Relaxed structures from a DFT study of Ga on Al's site at the top of the slip by 1/6[11-2] on (111) in Al (Fm-3m)

They can include metastable forms and reference structures, such as a clean host or a free molecule. Learned potentials proposed many of the starting structures, and made any amorphous part.

A guest at one site (Al119Ga), relaxed in r2SCAN with the slip held:
120
Lattice="8.4746 -4.8928 0 0 9.7857 0 -0.5367 1.3211 23.1766" pbc="T T T"
Al 5.65 -1.631 1.098
Al 1.412 0.816 1.098
Al 4.237 0.815 1.098
Al 7.062 0.816 1.098
Al 0 3.262 1.099
Al 2.825 3.263 1.098
Al 5.65 3.262 1.099
Al 1.412 5.709 1.098
Al 4.237 5.708 1.098
Al 7.062 5.708 1.098
Al 0 8.155 1.098
Al 2.825 8.155 1.098
Al 4.238 -0.816 3.403
Al 7.063 -0.816 3.403
Al -0.001 1.631 3.403
Al 2.825 1.631 3.402
Al 5.65 1.631 3.403
Al 1.413 4.078 3.403
Al 4.237 4.078 3.403
Al 7.061 4.077 3.403
Al 0 6.524 3.405
Al 2.825 6.525 3.403
Al 5.65 6.524 3.405
Al 1.412 8.97 3.403
Al 7.064 -2.448 5.714
Al 2.825 0 5.71
Al 5.653 -0.002 5.712
Al 1.413 2.447 5.71
Al 4.237 2.446 5.71
Al 7.061 2.446 5.715
Al 0.001 4.892 5.714
Al 2.825 4.897 5.712
Al 5.648 4.892 5.715
Al 1.412 7.342 5.714
Al 4.237 7.341 5.714
Al -0.003 9.784 5.712
Al 5.655 -1.634 8.02
Al 1.407 0.812 8.011
Al 4.244 0.812 8.01
Al 7.065 0.813 8.023
Al 0.005 3.258 8.024
Al 2.825 3.27 8.01
Al 5.645 3.259 8.024
Al 1.413 5.714 8.02
Al 4.236 5.712 8.023
Al 7.06 5.705 8.024
Al -0.004 8.155 8.024
Al 2.824 8.161 8.024
Al 4.245 -0.827 10.336
Al 7.062 -0.817 10.34
Al -0.001 1.626 10.344
Ga 2.831 1.635 10.317
Al 5.653 1.629 10.342
Al 1.406 4.09 10.335
Al 4.237 4.081 10.342
Al 7.059 4.076 10.345
Al -0.002 6.526 10.341
Al 2.823 6.525 10.339
Al 5.65 6.521 10.341
Al 1.408 8.972 10.344
Al 5.116 -1.938 12.728
Al 7.945 -1.941 12.723
Al 0.859 0.496 12.744
Al 3.696 0.511 12.718
Al 6.525 0.505 12.725
Al 2.291 2.945 12.718
Al 7.938 2.948 12.732
Al 5.121 2.957 12.735
Al 0.879 5.399 12.727
Al 3.7 5.399 12.725
Al 6.522 5.4 12.732
Al 2.291 7.851 12.723
Al 7.936 -3.57 15.049
Al 3.701 -1.124 15.042
Al 6.527 -1.125 15.044
Al 2.289 1.321 15.041
Al 5.113 1.32 15.046
Al 7.938 1.32 15.045
Al 0.877 3.767 15.042
Al 3.7 3.767 15.045
Al 6.526 3.768 15.049
Al 2.289 6.215 15.044
Al 5.112 6.215 15.045
Al 0.876 8.658 15.049
Al 6.525 -2.756 17.353
Al 2.289 -0.309 17.352
Al 5.113 -0.31 17.351
Al 7.939 -0.311 17.352
Al 0.877 2.137 17.352
Al 3.7 2.136 17.352
Al 6.525 2.136 17.352
Al 2.288 4.583 17.351
Al 5.112 4.583 17.352
Al 7.938 4.583 17.354
Al 0.876 7.028 17.353
Al 3.7 7.031 17.352
Al 5.113 -1.941 19.662
Al 7.938 -1.941 19.661
Al 0.876 0.506 19.661
Al 3.701 0.505 19.661
Al 6.526 0.505 19.661
Al 2.288 2.952 19.661
Al 5.113 2.952 19.661
Al 7.938 2.952 19.662
Al 0.876 5.398 19.661
Al 3.7 5.399 19.661
Al 6.525 5.399 19.662
Al 2.288 7.845 19.661
Al 7.938 -3.572 21.966
Al 3.7 -1.125 21.966
Al 6.526 -1.125 21.966
Al 2.288 1.321 21.966
Al 5.113 1.321 21.966
Al 7.938 1.321 21.967
Al 0.875 3.768 21.966
Al 3.701 3.768 21.966
Al 6.525 3.767 21.967
Al 2.288 6.214 21.966
Al 5.113 6.214 21.967
Al 0.876 8.66 21.967

A guest at one site (Al119Ga), relaxed in r2SCAN with the slip held:
120
Lattice="8.4746 -4.8928 0 0 9.7857 0 -0.5367 1.3211 23.1766" pbc="T T T"
Al 5.651 -1.631 1.097
Al 1.413 0.816 1.096
Al 4.238 0.815 1.097
Al 7.062 0.815 1.098
Al 0 3.262 1.097
Al 2.825 3.262 1.097
Al 5.649 3.261 1.097
Al 1.412 5.709 1.097
Al 4.237 5.708 1.098
Al 7.062 5.708 1.097
Al -0.001 8.155 1.097
Al 2.825 8.154 1.097
Al 4.24 -0.817 3.402
Al 7.064 -0.816 3.404
Al 0 1.631 3.4
Al 2.824 1.631 3.4
Al 5.648 1.63 3.404
Al 1.412 4.08 3.403
Al 4.236 4.077 3.404
Al 7.06 4.076 3.402
Al 0 6.526 3.404
Al 2.825 6.525 3.404
Al 5.651 6.523 3.404
Al 1.413 8.971 3.4
Al 7.067 -2.449 5.715
Al 2.83 -0.003 5.703
Al 5.653 -0.003 5.714
Al 4.233 2.444 5.715
Al 7.059 2.445 5.714
Al 1.413 2.452 5.703
Al 0.001 4.896 5.714
Al 2.824 4.897 5.714
Al 5.647 4.89 5.714
Al 1.412 7.344 5.715
Al 4.241 7.338 5.714
Al -0.006 9.783 5.703
Al 5.65 -1.631 8.023
Ga 1.413 0.816 8.01
Al 4.245 0.815 8.022
Al 7.063 0.815 8.022
Al -0.004 3.269 8.022
Al 2.829 3.269 8.022
Al 5.649 3.262 8.022
Al 1.412 5.708 8.023
Al 4.237 5.709 8.022
Al 7.054 5.708 8.022
Al -0.004 8.148 8.022
Al 2.829 8.148 8.022
Al 4.232 -0.812 10.339
Al 7.058 -0.815 10.341
Al -0.003 1.633 10.346
Al 2.827 1.632 10.349
Al 5.653 1.634 10.34
Al 1.412 4.071 10.339
Al 4.241 4.079 10.34
Al 7.068 4.081 10.337
Al 0.001 6.52 10.34
Al 2.824 6.52 10.341
Al 5.647 6.527 10.34
Al 1.413 8.967 10.346
Al 5.112 -1.939 12.727
Al 7.936 -1.94 12.729
Al 0.877 0.506 12.727
Al 3.701 0.505 12.733
Al 6.525 0.507 12.727
Al 2.288 2.953 12.732
Al 5.112 2.952 12.727
Al 7.938 2.952 12.725
Al 0.876 5.397 12.727
Al 3.702 5.398 12.727
Al 6.526 5.398 12.725
Al 2.288 7.843 12.729
Al 7.938 -3.572 15.044
Al 3.701 -1.126 15.046
Al 6.526 -1.126 15.045
Al 2.287 1.321 15.047
Al 5.113 1.321 15.045
Al 7.938 1.321 15.044
Al 0.875 3.768 15.045
Al 3.701 3.767 15.044
Al 6.526 3.768 15.044
Al 2.288 6.214 15.045
Al 5.113 6.214 15.044
Al 0.876 8.66 15.045
Al 6.526 -2.756 17.351
Al 2.288 -0.311 17.352
Al 5.113 -0.31 17.352
Al 7.937 -0.309 17.352
Al 0.875 2.137 17.352
Al 3.701 2.136 17.352
Al 6.525 2.136 17.352
Al 2.288 4.583 17.352
Al 5.113 4.583 17.352
Al 7.938 4.583 17.351
Al 0.876 7.03 17.352
Al 3.701 7.029 17.352
Al 5.113 -1.941 19.66
Al 7.937 -1.941 19.66
Al 0.876 0.505 19.66
Al 3.701 0.505 19.66
Al 6.526 0.506 19.661
Al 2.288 2.952 19.66
Al 5.113 2.952 19.661
Al 7.938 2.952 19.66
Al 0.876 5.399 19.66
Al 3.701 5.399 19.661
Al 6.525 5.398 19.66
Al 2.288 7.845 19.66
Al 7.937 -3.572 21.965
Al 3.701 -1.126 21.966
Al 6.525 -1.125 21.966
Al 2.288 1.321 21.965
Al 5.113 1.321 21.966
Al 7.938 1.321 21.966
Al 0.876 3.768 21.965
Al 3.701 3.768 21.966
Al 6.526 3.767 21.965
Al 2.288 6.214 21.966
Al 5.113 6.214 21.966
Al 0.876 8.66 21.966

A guest at one site (Al119Ga), relaxed in r2SCAN with the slip held:
120
Lattice="8.4746 -4.8928 0 0 9.7857 0 -0.5367 1.3211 23.1766" pbc="T T T"
Al 5.651 -1.632 1.099
Al 1.412 0.816 1.096
Al 4.239 0.815 1.098
Al 7.064 0.815 1.099
Al 0.001 3.261 1.096
Al 2.824 3.261 1.096
Al 5.649 3.261 1.099
Al 1.412 5.71 1.098
Al 4.236 5.708 1.099
Al 7.061 5.707 1.098
Al 0 8.156 1.099
Al 2.825 8.156 1.099
Al 4.24 -0.816 3.404
Al 7.066 -0.818 3.406
Al -0.004 1.629 3.397
Al 2.829 1.629 3.397
Al 5.652 1.629 3.405
Al 1.413 4.082 3.397
Al 4.233 4.075 3.406
Al 7.059 4.077 3.404
Al 0.001 6.527 3.404
Al 2.824 6.527 3.404
Al 5.648 6.522 3.405
Al 1.412 8.974 3.406
Al 7.054 -2.446 5.715
Al 2.829 -0.007 5.715
Al 5.65 0 5.714
Ga 1.412 2.446 5.716
Al 4.245 2.446 5.714
Al 7.062 2.446 5.714
Al -0.004 4.9 5.714
Al 2.829 4.9 5.714
Al 5.65 4.893 5.714
Al 1.413 7.339 5.715
Al 4.237 7.339 5.714
Al -0.004 9.779 5.715
Al 5.647 -1.628 8.023
Al 1.413 0.81 8.031
Al 4.234 0.817 8.021
Al 7.059 0.817 8.023
Al -0.005 3.265 8.031
Al 2.829 3.264 8.03
Al 5.652 3.264 8.023
Al 1.412 5.704 8.021
Al 4.24 5.709 8.023
Al 7.066 5.71 8.022
Al 0.001 8.151 8.023
Al 2.824 8.151 8.023
Al 4.236 -0.815 10.339
Al 7.06 -0.814 10.34
Al 0.001 1.631 10.343
Al 2.825 1.631 10.343
Al 5.649 1.632 10.339
Al 1.412 4.077 10.342
Al 4.24 4.079 10.34
Al 7.063 4.078 10.339
Al 0 6.523 10.339
Al 2.825 6.522 10.339
Al 5.651 6.524 10.339
Al 1.412 8.968 10.34
Al 5.113 -1.941 12.726
Al 7.938 -1.941 12.727
Al 0.876 0.505 12.727
Al 3.701 0.506 12.726
Al 6.525 0.506 12.726
Al 2.288 2.952 12.728
Al 5.113 2.952 12.726
Al 7.937 2.952 12.726
Al 0.876 5.399 12.726
Al 3.701 5.398 12.726
Al 6.526 5.399 12.727
Al 2.288 7.845 12.726
Al 7.938 -3.572 15.043
Al 3.701 -1.126 15.043
Al 6.525 -1.125 15.043
Al 2.288 1.321 15.044
Al 5.113 1.321 15.043
Al 7.938 1.321 15.043
Al 0.876 3.768 15.044
Al 3.701 3.768 15.043
Al 6.525 3.767 15.044
Al 2.288 6.214 15.043
Al 5.113 6.214 15.043
Al 0.876 8.661 15.043
Al 6.525 -2.756 17.351
Al 2.288 -0.31 17.35
Al 5.113 -0.31 17.35
Al 7.938 -0.31 17.351
Al 0.876 2.136 17.35
Al 3.701 2.137 17.35
Al 6.526 2.137 17.351
Al 2.288 4.583 17.351
Al 5.113 4.583 17.351
Al 7.938 4.583 17.351
Al 0.876 7.029 17.35
Al 3.701 7.029 17.351
Al 5.113 -1.941 19.66
Al 7.938 -1.941 19.66
Al 0.876 0.505 19.66
Al 3.7 0.505 19.66
Al 6.525 0.506 19.66
Al 2.288 2.952 19.66
Al 5.113 2.952 19.66
Al 7.938 2.952 19.66
Al 0.876 5.399 19.659
Al 3.701 5.398 19.66
Al 6.526 5.398 19.66
Al 2.288 7.845 19.66
Al 7.938 -3.572 21.966
Al 3.701 -1.125 21.966
Al 6.525 -1.125 21.965
Al 2.288 1.321 21.965
Al 5.114 1.321 21.965
Al 7.938 1.321 21.965
Al 0.876 3.768 21.965
Al 3.701 3.767 21.965
Al 6.526 3.767 21.966
Al 2.288 6.214 21.965
Al 5.112 6.214 21.965
Al 0.876 8.661 21.965

A guest at one site (Al119Ga), relaxed in r2SCAN with the slip held:
120
Lattice="8.4746 -4.8928 0 0 9.7857 0 -0.5367 1.3211 23.1766" pbc="T T T"
Al 5.653 -1.632 1.098
Al 1.408 0.813 1.091
Al 4.241 0.813 1.091
Al 7.065 0.813 1.099
Al 0.004 3.26 1.1
Al 2.825 3.267 1.091
Al 5.646 3.26 1.1
Al 1.413 5.711 1.098
Al 4.237 5.711 1.098
Al 7.06 5.706 1.099
Al -0.003 8.154 1.098
Al 2.825 8.159 1.1
Al 4.241 -0.823 3.405
Al 7.062 -0.815 3.405
Al -0.008 1.631 3.405
Ga 2.825 1.631 3.406
Al 5.658 1.631 3.405
Al 1.408 4.085 3.405
Al 4.242 4.084 3.405
Al 7.062 4.077 3.405
Al 0 6.524 3.405
Al 2.825 6.524 3.405
Al 5.65 6.524 3.405
Al 1.409 8.963 3.405
Al 7.06 -2.444 5.715
Al 2.825 -0.005 5.723
Al 5.646 0.002 5.714
Al 1.408 2.449 5.723
Al 4.242 2.449 5.722
Al 7.065 2.449 5.715
Al -0.003 4.894 5.715
Al 2.825 4.888 5.714
Al 5.653 4.894 5.715
Al 1.413 7.336 5.715
Al 4.237 7.336 5.715
Al 0.004 9.788 5.714
Al 5.648 -1.631 8.022
Al 1.413 0.816 8.025
Al 4.237 0.816 8.025
Al 7.061 0.816 8.022
Al -0.002 3.263 8.023
Al 2.825 3.261 8.025
Al 5.651 3.263 8.023
Al 1.412 5.707 8.022
Al 4.238 5.707 8.022
Al 7.063 5.709 8.022
Al 0.001 8.155 8.022
Al 2.825 8.153 8.023
Al 4.237 -0.816 10.34
Al 7.062 -0.815 10.341
Al 0 1.631 10.34
Al 2.825 1.631 10.342
Al 5.65 1.631 10.34
Al 1.412 4.077 10.34
Al 4.238 4.077 10.34
Al 7.063 4.078 10.341
Al 0 6.524 10.34
Al 2.825 6.523 10.341
Al 5.65 6.524 10.34
Al 1.413 8.97 10.34
Al 5.113 -1.941 12.726
Al 7.938 -1.941 12.726
Al 0.876 0.505 12.726
Al 3.701 0.505 12.726
Al 6.525 0.506 12.726
Al 2.288 2.952 12.727
Al 5.113 2.952 12.726
Al 7.938 2.952 12.726
Al 0.875 5.399 12.726
Al 3.701 5.398 12.726
Al 6.525 5.399 12.726
Al 2.288 7.845 12.726
Al 7.938 -3.572 15.043
Al 3.701 -1.126 15.043
Al 6.525 -1.125 15.043
Al 2.288 1.321 15.042
Al 5.113 1.321 15.042
Al 7.938 1.321 15.043
Al 0.876 3.768 15.043
Al 3.701 3.767 15.043
Al 6.525 3.767 15.043
Al 2.288 6.214 15.043
Al 5.113 6.214 15.043
Al 0.876 8.66 15.043
Al 2.288 4.583 17.35
Al 6.526 -2.756 17.35
Al 2.288 -0.31 17.35
Al 5.113 -0.31 17.35
Al 7.938 -0.31 17.351
Al 0.875 2.136 17.35
Al 3.701 2.136 17.35
Al 6.526 2.137 17.35
Al 5.113 4.583 17.351
Al 7.938 4.583 17.35
Al 0.875 7.029 17.35
Al 3.701 7.029 17.35
Al 5.113 -1.941 19.66
Al 7.938 -1.941 19.659
Al 0.876 0.506 19.659
Al 3.701 0.506 19.659
Al 6.526 0.505 19.659
Al 2.288 2.952 19.658
Al 5.113 2.952 19.659
Al 7.938 2.952 19.66
Al 0.876 5.399 19.659
Al 3.7 5.399 19.659
Al 6.525 5.398 19.659
Al 2.288 7.845 19.658
Al 7.936 -3.573 21.965
Al 3.701 -1.124 21.966
Al 6.527 -1.126 21.966
Al 2.288 1.322 21.963
Al 5.115 1.32 21.966
Al 7.939 1.32 21.966
Al 0.876 3.767 21.963
Al 3.7 3.767 21.963
Al 6.524 3.767 21.966
Al 2.288 6.216 21.966
Al 5.112 6.213 21.966
Al 0.876 8.662 21.966

A guest at one site (Al119Ga), relaxed in r2SCAN with the slip held:
120
Lattice="8.4746 -4.8928 0 0 9.7857 0 -0.5367 1.3211 23.1766" pbc="T T T"
Al 5.65 -1.631 1.099
Ga 1.413 0.816 1.1
Al 4.246 0.815 1.099
Al 7.062 0.816 1.099
Al -0.004 3.269 1.099
Al 2.829 3.269 1.099
Al 5.65 3.262 1.099
Al 1.412 5.708 1.099
Al 4.237 5.708 1.099
Al 7.054 5.708 1.099
Al -0.004 8.148 1.099
Al 2.829 8.147 1.099
Al 4.234 -0.813 3.404
Al 7.059 -0.815 3.405
Al -0.004 1.633 3.413
Al 2.829 1.633 3.413
Al 5.652 1.633 3.405
Al 1.412 4.073 3.404
Al 4.24 4.078 3.405
Al 7.066 4.079 3.404
Al 0.001 6.521 3.405
Al 2.824 6.521 3.405
Al 5.647 6.526 3.405
Al 1.412 8.966 3.413
Al 7.061 -2.446 5.715
Al 2.824 0.001 5.717
Al 5.649 0.001 5.715
Al 1.412 2.446 5.717
Al 4.239 2.447 5.715
Al 7.064 2.447 5.714
Al 0 4.891 5.715
Al 2.825 4.891 5.714
Al 5.651 4.893 5.715
Al 1.412 7.337 5.715
Al 4.236 7.34 5.714
Al 0.001 9.786 5.717
Al 5.649 -1.631 8.024
Al 1.412 0.815 8.024
Al 4.238 0.816 8.023
Al 7.062 0.816 8.022
Al 0 3.262 8.023
Al 2.825 3.262 8.023
Al 5.65 3.262 8.024
Al 1.412 5.708 8.024
Al 4.237 5.708 8.022
Al 7.062 5.708 8.023
Al 0 8.155 8.023
Al 2.825 8.154 8.023
Al 4.237 -0.816 10.34
Al 7.062 -0.815 10.34
Al 0 1.631 10.34
Al 2.825 1.631 10.34
Al 5.65 1.631 10.34
Al 1.413 4.077 10.34
Al 4.237 4.078 10.34
Al 7.062 4.077 10.339
Al 0 6.524 10.34
Al 2.825 6.524 10.34
Al 5.65 6.523 10.34
Al 1.412 8.97 10.34
Al 5.113 -1.941 12.726
Al 7.938 -1.941 12.726
Al 0.876 0.506 12.725
Al 3.701 0.506 12.725
Al 6.525 0.506 12.726
Al 2.288 2.952 12.726
Al 5.113 2.952 12.726
Al 7.938 2.952 12.725
Al 0.876 5.399 12.726
Al 3.701 5.399 12.726
Al 6.525 5.398 12.725
Al 2.288 7.845 12.725
Al 7.938 -3.572 15.042
Al 3.701 -1.125 15.042
Al 6.526 -1.125 15.043
Al 2.288 1.321 15.042
Al 5.113 1.321 15.043
Al 7.938 1.321 15.042
Al 0.876 3.768 15.042
Al 3.701 3.768 15.043
Al 6.526 3.767 15.042
Al 2.288 6.214 15.042
Al 5.113 6.214 15.042
Al 0.876 8.66 15.042
Al 6.525 -2.756 17.35
Al 2.288 -0.31 17.35
Al 5.114 -0.31 17.349
Al 7.938 -0.31 17.35
Al 0.876 2.137 17.349
Al 3.701 2.136 17.35
Al 2.288 4.583 17.35
Al 5.112 4.583 17.349
Al 7.938 4.583 17.35
Al 0.876 7.03 17.349
Al 6.526 2.137 17.351
Al 3.701 7.029 17.351
Al 5.114 -1.942 19.66
Al 7.939 -1.941 19.657
Al 0.876 0.506 19.657
Al 3.702 0.505 19.66
Al 6.527 0.505 19.66
Al 2.287 2.952 19.657
Al 5.112 2.951 19.66
Al 7.938 2.954 19.66
Al 0.876 5.4 19.66
Al 3.699 5.398 19.66
Al 6.524 5.397 19.66
Al 2.288 7.846 19.66
Al 7.934 -3.574 21.958
Al 3.704 -1.126 21.966
Al 6.529 -1.127 21.967
Al 2.292 1.319 21.958
Al 5.115 1.319 21.966
Al 7.939 1.324 21.966
Al 0.876 3.772 21.958
Al 3.697 3.765 21.967
Al 6.523 3.767 21.966
Al 2.288 6.217 21.966
Al 5.111 6.212 21.966
Al 0.876 8.665 21.967
